Relaxed structures: P-3m1 SnS2(0001) on C2/c SrSiO3(10-1)

8 cells of SnS2(0001) on 1 of SrSiO3(10-1), with [11-20] along [010]; the film is strained by +3.1% and −2.9% in the plane and +0.2% along its normal. The learned potential PET-MAD placed the film on the substrate, for up to three pairs of terminations. DFT then relaxed up to 6 Å on each side of the interface, with the rest of the substrate held and the rest of the film rigid, and the same atoms of each slab alone.

The interface (72 O, 64 S, 24 Si, 32 Sn and 24 Sr atoms), relaxed in r2SCAN+rVV10:
216
Lattice="7.1194 0 0 0 13.0894 0 0 0 56" pbc="T T F"
O 2.652 4.014 7.049
O 0.899 10.55 7.047
Sr 1.597 2.084 8.038
Sr 1.968 8.631 8.038
Si 3.199 4.836 8.264
Si 0.361 11.38 8.263
O 4.858 4.779 8.487
O 5.822 11.328 8.492
O 2.848 6.376 8.598
O 0.72 12.918 8.592
O 6.605 2.725 8.73
O 4.081 9.27 8.724
Si 5.866 3.917 9.472
Si 4.815 10.461 9.471
Sr 5.453 0.608 9.611
O 2.6 3.989 9.623
Sr 5.224 7.15 9.609
O 0.963 10.532 9.62
O 2.925 1.468 10.221
O 0.639 8.012 10.218
O 6.627 5.027 10.34
O 4.05 11.567 10.341
O 4.903 3.101 10.58
O 5.778 9.644 10.578
Si 3.258 2.953 10.734
Si 0.304 9.496 10.732
Sr 1.66 5.887 11.04
Sr 1.899 12.432 11.04
O 6.477 0.153 11.699
O 4.201 6.697 11.699
O 2.894 3.55 12.163
O 0.666 10.095 12.161
Sr 5.401 4.478 12.749
Sr 5.278 11.023 12.749
Si 6.816 0.875 13.075
Si 3.863 7.42 13.075
O 1.352 0.754 13.259
O 2.208 7.298 13.259
O 0.46 5.364 13.415
O 3.1 11.909 13.415
O 6.443 2.378 13.454
O 4.236 8.922 13.454
Sr 1.78 3.199 14.294
Si 1.192 6.471 14.294
O 4.501 6.471 14.294
Sr 1.78 9.743 14.294
Si 2.368 13.016 14.294
O 6.178 13.016 14.294
O 4.236 4.02 15.134
O 6.443 10.565 15.134
O 3.1 1.034 15.172
O 0.46 7.578 15.172
O 2.208 5.644 15.328
O 1.352 12.189 15.328
Si 3.863 5.522 15.513
Si 6.816 12.067 15.513
Sr 5.278 1.92 15.838
Sr 5.401 8.464 15.838
O 0.657 2.791 16.453
O 2.903 9.335 16.453
O 4.216 6.254 16.886
O 6.463 12.799 16.886
Sr 1.841 0.581 17.5
Sr 1.718 7.125 17.5
Si 0.303 3.523 17.826
Si 3.256 10.068 17.826
O 5.767 3.401 18.011
O 4.912 9.946 18.011
O 4.02 1.466 18.166
O 0.676 5.025 18.205
O 6.659 8.011 18.166
O 2.884 11.57 18.205
O 0.942 2.574 19.045
Si 4.751 2.574 19.045
Sr 5.34 5.846 19.045
O 2.618 9.118 19.045
Si 5.928 9.118 19.045
Sr 5.34 12.391 19.045
O 0.676 0.122 19.885
O 4.02 3.681 19.924
O 2.884 6.667 19.885
O 6.659 10.226 19.924
O 5.767 1.747 20.079
O 4.912 8.291 20.079
Si 0.303 1.625 20.264
Si 3.256 8.169 20.264
Sr 1.835 4.577 20.597
Sr 1.724 11.122 20.597
O 6.451 5.509 21.172
O 4.229 12.054 21.172
O 0.648 2.349 21.642
O 2.911 8.894 21.642
Sr 5.214 3.149 22.284
Sr 5.466 9.694 22.284
Si 6.811 6.104 22.603
Si 3.869 12.649 22.603
O 1.337 5.947 22.761
O 2.223 12.492 22.761
O 3.059 4.012 23.001
O 0.501 10.556 23.001
O 4.196 1.042 23.13
O 6.484 7.587 23.129
Sr 1.673 1.887 23.74
O 6.147 5.063 23.708
Sr 1.888 8.431 23.74
O 4.532 11.608 23.708
Si 2.31 5.135 23.863
Si 1.25 11.68 23.863
O 3.064 6.325 24.596
O 0.497 12.87 24.596
O 6.431 2.643 24.658
O 4.249 9.187 24.657
O 1.283 4.299 24.855
O 2.277 10.844 24.855
Si 6.748 4.178 25.02
Si 3.932 10.722 25.019
Sr 5.53 0.449 25.355
Sr 5.15 6.994 25.354
O 6.144 4.928 26.264
O 4.537 11.472 26.264
S 5.318 3.085 28.234
S 1.802 3.161 28.193
S 0.067 6.525 28.247
S 5.375 9.63 28.233
S 1.772 9.706 28.192
S 3.506 13.071 28.248
S 3.611 6.459 28.259
S 7.08 13.003 28.259
Sn 0.013 4.279 29.582
Sn 3.56 10.824 29.581
Sn 1.771 1.015 29.742
Sn 3.569 4.25 29.689
Sn 1.802 7.56 29.741
Sn 0.004 10.794 29.688
Sn 5.316 1.012 29.775
Sn 5.377 7.557 29.774
S 1.782 5.338 31.122
S 5.383 5.328 31.127
S 1.791 11.883 31.122
S 5.31 11.872 31.126
S 0.012 2.128 31.166
S 3.54 2.126 31.227
S 0.033 8.67 31.227
S 3.561 8.673 31.164
S 1.786 3.203 34.193
S 5.346 3.203 34.193
S 0.006 6.476 34.193
S 3.566 6.476 34.193
S 1.786 9.748 34.193
S 5.346 9.748 34.193
S 0.006 13.02 34.193
S 3.566 13.02 34.193
Sn 1.786 1.015 35.658
Sn 5.345 1.015 35.658
Sn 0.006 4.287 35.658
Sn 3.565 4.287 35.658
Sn 1.786 7.56 35.658
Sn 5.345 7.56 35.658
Sn 0.006 10.832 35.658
Sn 3.565 10.832 35.658
S 0.005 2.102 37.12
S 3.565 2.102 37.12
S 1.785 5.374 37.12
S 5.345 5.374 37.12
S 0.005 8.647 37.12
S 3.565 8.647 37.12
S 1.785 11.919 37.12
S 5.345 11.919 37.12
S 1.786 3.203 40.134
S 5.346 3.203 40.134
S 0.006 6.476 40.134
S 3.566 6.476 40.134
S 1.786 9.748 40.134
S 5.346 9.748 40.134
S 0.006 13.02 40.134
S 3.566 13.02 40.134
Sn 1.786 1.015 41.599
Sn 5.345 1.015 41.599
Sn 0.006 4.287 41.599
Sn 3.565 4.287 41.599
Sn 1.786 7.56 41.599
Sn 5.345 7.56 41.599
Sn 0.006 10.832 41.599
Sn 3.565 10.832 41.599
S 0.005 2.102 43.061
S 3.565 2.102 43.061
S 1.785 5.374 43.061
S 5.345 5.374 43.061
S 0.005 8.647 43.061
S 3.565 8.647 43.061
S 1.785 11.919 43.061
S 5.345 11.919 43.061
S 1.783 3.231 46.064
S 5.343 3.231 46.064
S 0.004 6.504 46.064
S 3.563 6.504 46.064
S 1.783 9.776 46.064
S 5.343 9.776 46.064
S 0.004 13.049 46.064
S 3.563 13.049 46.064
Sn 1.784 1.044 47.528
Sn 5.344 1.044 47.528
Sn 0.005 4.317 47.528
Sn 3.564 4.317 47.528
Sn 1.784 7.589 47.528
Sn 5.344 7.589 47.528
Sn 0.005 10.861 47.528
Sn 3.564 10.861 47.528
S 0.003 2.132 48.99
S 3.563 2.132 48.99
S 1.783 5.405 48.99
S 5.343 5.405 48.99
S 0.003 8.677 48.99
S 3.563 8.677 48.99
S 1.783 11.95 48.99
S 5.343 11.95 48.99

The strained slab of P-3m1 SnS2(0001) alone (64 S and 32 Sn atoms), relaxed in r2SCAN+rVV10:
96
Lattice="7.1194 0 0 0 13.0894 0 0 0 34.56" pbc="T T F"
S 1.787 3.171 6.921
S 5.346 3.171 6.919
S 0.008 6.442 6.919
S 3.565 6.441 6.92
S 1.785 9.715 6.92
S 5.346 9.716 6.92
S 0.007 12.987 6.92
S 3.566 12.988 6.919
Sn 1.788 0.986 8.382
Sn 5.347 0.986 8.382
Sn 0.008 4.259 8.382
Sn 3.568 4.258 8.382
Sn 1.788 7.531 8.382
Sn 5.348 7.53 8.381
Sn 0.008 10.803 8.382
Sn 3.566 10.803 8.382
S 0.007 2.072 9.845
S 3.567 2.071 9.846
S 1.787 5.344 9.845
S 5.346 5.344 9.846
S 0.007 8.616 9.845
S 3.567 8.616 9.845
S 1.786 11.889 9.847
S 5.346 11.888 9.845
S 1.787 3.2 12.844
S 5.347 3.2 12.844
S 0.007 6.473 12.844
S 3.567 6.473 12.844
S 1.787 9.745 12.844
S 5.347 9.745 12.844
S 0.007 13.017 12.844
S 3.567 13.017 12.844
Sn 1.786 1.012 14.309
Sn 5.346 1.012 14.309
Sn 0.006 4.284 14.309
Sn 3.566 4.284 14.309
Sn 1.786 7.557 14.309
Sn 5.346 7.557 14.309
Sn 0.006 10.829 14.309
Sn 3.566 10.829 14.309
S 0.006 2.099 15.772
S 3.566 2.099 15.772
S 1.786 5.371 15.772
S 5.345 5.371 15.772
S 0.006 8.644 15.772
S 3.566 8.644 15.772
S 1.786 11.916 15.772
S 5.345 11.916 15.772
S 1.787 3.2 18.785
S 5.347 3.2 18.785
S 0.007 6.473 18.785
S 3.567 6.473 18.785
S 1.787 9.745 18.785
S 5.347 9.745 18.785
S 0.007 13.017 18.785
S 3.567 13.017 18.785
Sn 1.786 1.012 20.25
Sn 5.346 1.012 20.25
Sn 0.006 4.284 20.25
Sn 3.566 4.284 20.25
Sn 1.786 7.557 20.25
Sn 5.346 7.557 20.25
Sn 0.006 10.829 20.25
Sn 3.566 10.829 20.25
S 0.006 2.099 21.713
S 3.566 2.099 21.713
S 1.786 5.371 21.713
S 5.345 5.371 21.713
S 0.006 8.644 21.713
S 3.566 8.644 21.713
S 1.786 11.916 21.713
S 5.345 11.916 21.713
S 1.784 3.228 24.715
S 5.344 3.228 24.715
S 0.004 6.501 24.715
S 3.564 6.501 24.715
S 1.784 9.773 24.715
S 5.344 9.773 24.715
S 0.004 13.045 24.715
S 3.564 13.045 24.715
Sn 1.785 1.041 26.179
Sn 5.345 1.041 26.179
Sn 0.005 4.314 26.179
Sn 3.565 4.314 26.179
Sn 1.785 7.586 26.179
Sn 5.345 7.586 26.179
Sn 0.005 10.858 26.179
Sn 3.565 10.858 26.179
S 0.004 2.129 27.641
S 3.564 2.129 27.641
S 1.784 5.402 27.641
S 5.344 5.402 27.641
S 0.004 8.674 27.641
S 3.564 8.674 27.641
S 1.784 11.946 27.641
S 5.344 11.946 27.641
